Relaxed structures: Ia-3 Lu2O3(110) on Pm-3m CsCl(110)

2 cells of Lu2O3(110) on 6 of CsCl(110), with [001] along [1-12]; the film is strained by −2.1% and −2.1% in the plane and +2.0% along its normal. The learned potential PET-MAD placed the film on the substrate, for up to three pairs of terminations. DFT then relaxed up to 6 Å on each side of the interface, with the rest of the substrate held and the rest of the film rigid, and the same atoms of each slab alone.

The strained slab of Ia-3 Lu2O3(110) alone (80 Lu and 120 O atoms), relaxed in r2SCAN+rVV10:
200
Lattice="8.185 5.7877 0 -8.185 11.5753 0 0 0 30.24" pbc="T T F"
O 2.023 9.261 6.616
O -6.162 12.155 6.616
O 4.112 6.647 6.691
O -4.073 9.541 6.691
O -0.428 3.125 6.823
Lu 3.876 4.553 6.809
Lu -4.309 7.447 6.81
O -0.428 11.806 6.822
O 4.287 11.163 6.857
O -3.898 14.057 6.857
Lu 1.975 7.204 7.003
Lu -6.21 10.098 7.003
Lu -2.084 4.309 7.051
Lu -2.084 12.991 7.051
Lu 0.095 1.144 7.207
O -0.125 7.634 7.195
Lu 0.095 9.826 7.207
O -0.125 16.315 7.195
O 1.956 4.999 7.251
O 1.956 13.681 7.252
Lu 3.134 9.94 8.305
Lu -5.051 12.834 8.305
O 4.819 4.756 8.625
O -1.114 5.261 8.583
O -3.366 7.65 8.625
O 5.172 9.101 8.596
O -3.013 11.995 8.596
O -1.114 13.943 8.583
Lu 0.686 4.067 8.654
Lu 4.766 6.99 8.717
Lu -3.419 9.884 8.717
Lu 0.686 12.748 8.654
O 1.198 1.99 8.855
O 6.863 6.667 8.877
O 2.704 7.816 8.886
O -1.322 9.561 8.877
O -5.481 10.71 8.886
O 1.198 10.672 8.855
Lu -1.208 7.375 8.988
Lu -1.208 16.056 8.988
O 1.944 4.919 10.235
O 1.945 13.6 10.235
Lu -2.286 4.448 10.342
O 3.742 10.793 10.313
Lu -2.286 13.129 10.342
O -4.443 13.687 10.313
O 0.229 7.915 10.509
O 0.229 16.597 10.509
Lu -0.066 1.382 10.58
O -0.387 3.519 10.63
Lu 3.996 4.275 10.589
Lu -4.189 7.169 10.589
Lu -0.066 10.064 10.58
O -0.386 12.2 10.63
O 4.273 6.447 10.809
Lu 2.119 7.005 10.827
O -3.912 9.341 10.809
Lu -6.066 9.899 10.827
O -2.129 6.51 10.903
O -2.129 15.191 10.903
Lu 1.06 4.098 12.151
Lu 1.06 12.78 12.151
O 1.172 1.868 12.305
O 6.833 6.546 12.25
O -1.352 9.44 12.25
O 5.359 9.435 12.263
O 1.172 10.55 12.305
O -2.826 12.328 12.263
Lu -0.854 7.348 12.411
Lu 3.284 10.272 12.409
Lu -4.901 13.166 12.409
Lu -0.854 16.029 12.411
O 2.841 8.185 12.518
O -5.344 11.079 12.518
O 3.184 3.824 12.559
O 0.954 6.179 12.573
O 3.184 12.506 12.559
O 0.954 14.861 12.573
Lu 4.909 7.342 12.671
Lu -3.276 10.235 12.671
O -2.072 6.427 13.933
O -2.072 15.108 13.933
Lu -0.173 1.568 13.999
O 0.009 3.799 14.023
Lu -0.173 10.249 13.999
O 0.009 12.48 14.023
O 3.894 6.167 14.187
O -4.291 9.061 14.187
Lu -2.129 4.272 14.257
Lu 1.963 7.165 14.258
O 0.031 8.166 14.331
Lu -6.222 10.059 14.258
Lu -2.129 12.954 14.257
O 0.031 16.848 14.331
Lu 4.101 4.083 14.515
Lu -4.084 6.977 14.515
O 3.919 10.532 14.491
O -4.266 13.426 14.491
O 6.001 7.904 14.581
O -2.184 10.798 14.581
Lu -0.982 6.988 15.843
Lu -0.982 15.67 15.843
O 2.975 8.152 15.943
O -5.21 11.046 15.943
O 0.743 1.83 15.958
O 1.087 6.146 15.998
O 0.743 10.511 15.958
O 1.087 14.828 15.998
Lu 0.644 4.059 16.105
Lu 4.783 6.986 16.105
Lu -3.402 9.88 16.105
Lu 0.644 12.741 16.105
O 2.756 3.782 16.211
O 2.756 12.464 16.211
O -1.433 4.895 16.252
O 5.28 4.89 16.266
O -2.905 7.784 16.266
O -1.433 13.576 16.252
Lu 2.868 10.235 16.363
Lu -5.317 13.129 16.363
O 6.048 7.83 17.628
O -2.136 10.724 17.628
Lu 1.816 7.318 17.689
O -0.353 7.891 17.714
Lu -6.369 10.212 17.689
O -0.353 16.572 17.714
O 4.312 10.804 17.879
O -3.873 13.697 17.879
Lu -0.083 1.378 17.951
Lu 4.009 4.274 17.951
O 3.706 6.425 18.024
Lu -4.176 7.168 17.951
O -4.479 9.319 18.024
Lu -0.083 10.059 17.951
O 0.188 3.545 18.188
Lu -1.982 4.121 18.211
O 0.188 12.227 18.188
Lu -1.982 12.803 18.211
O 1.971 9.395 18.275
O -6.214 12.289 18.275
O 2.722 3.628 19.633
O 1.261 6.524 19.644
Lu 5.175 7.002 19.56
Lu -3.01 9.896 19.56
O 2.722 12.309 19.633
O 1.261 15.205 19.644
O 5.263 4.764 19.697
O -2.922 7.658 19.697
Lu -0.808 7.381 19.795
Lu 3.244 10.217 19.822
Lu -4.941 13.111 19.822
Lu -0.808 16.062 19.795
O -1.248 5.286 19.919
O -1.248 13.967 19.919
O 7.315 6.734 20.001
O 5.065 9.082 19.989
O -0.87 9.628 20.001
O -3.12 11.976 19.989
Lu 0.791 4.441 20.05
Lu 0.791 13.123 20.05
Lu 3.912 4.431 21.393
O 4.078 6.68 21.393
Lu -4.273 7.325 21.393
O 2.015 9.282 21.368
O -4.107 9.574 21.393
O -6.17 12.176 21.368
O -0.21 3.287 21.652
Lu 1.938 7.138 21.699
Lu -6.247 10.032 21.699
O 4.091 11.04 21.729
O -0.21 11.969 21.652
O -4.094 13.934 21.729
Lu -2.16 4.309 21.809
Lu -2.16 12.991 21.809
O -0.231 7.596 21.894
O -0.231 16.277 21.894
O 1.903 4.986 21.996
O 1.903 13.668 21.996
Lu -0.007 1.189 22.077
Lu -0.007 9.87 22.077
Lu 3.066 9.747 23.209
Lu -5.119 12.641 23.209
O 4.805 4.691 23.327
O -3.38 7.585 23.327
O 5.066 8.976 23.282
O -3.119 11.87 23.282
Lu 0.699 4.069 23.391
Lu 4.696 6.932 23.424
Lu -3.489 9.825 23.424
Lu 0.699 12.751 23.391
O -1.008 5.246 23.545
O -1.008 13.928 23.545
O 6.822 6.548 23.643
Lu -1.379 7.328 23.63
O 2.637 7.666 23.649
O -1.363 9.442 23.643
O -5.548 10.56 23.649
Lu -1.379 16.01 23.63
O 1.331 2.139 23.707
O 1.33 10.82 23.707
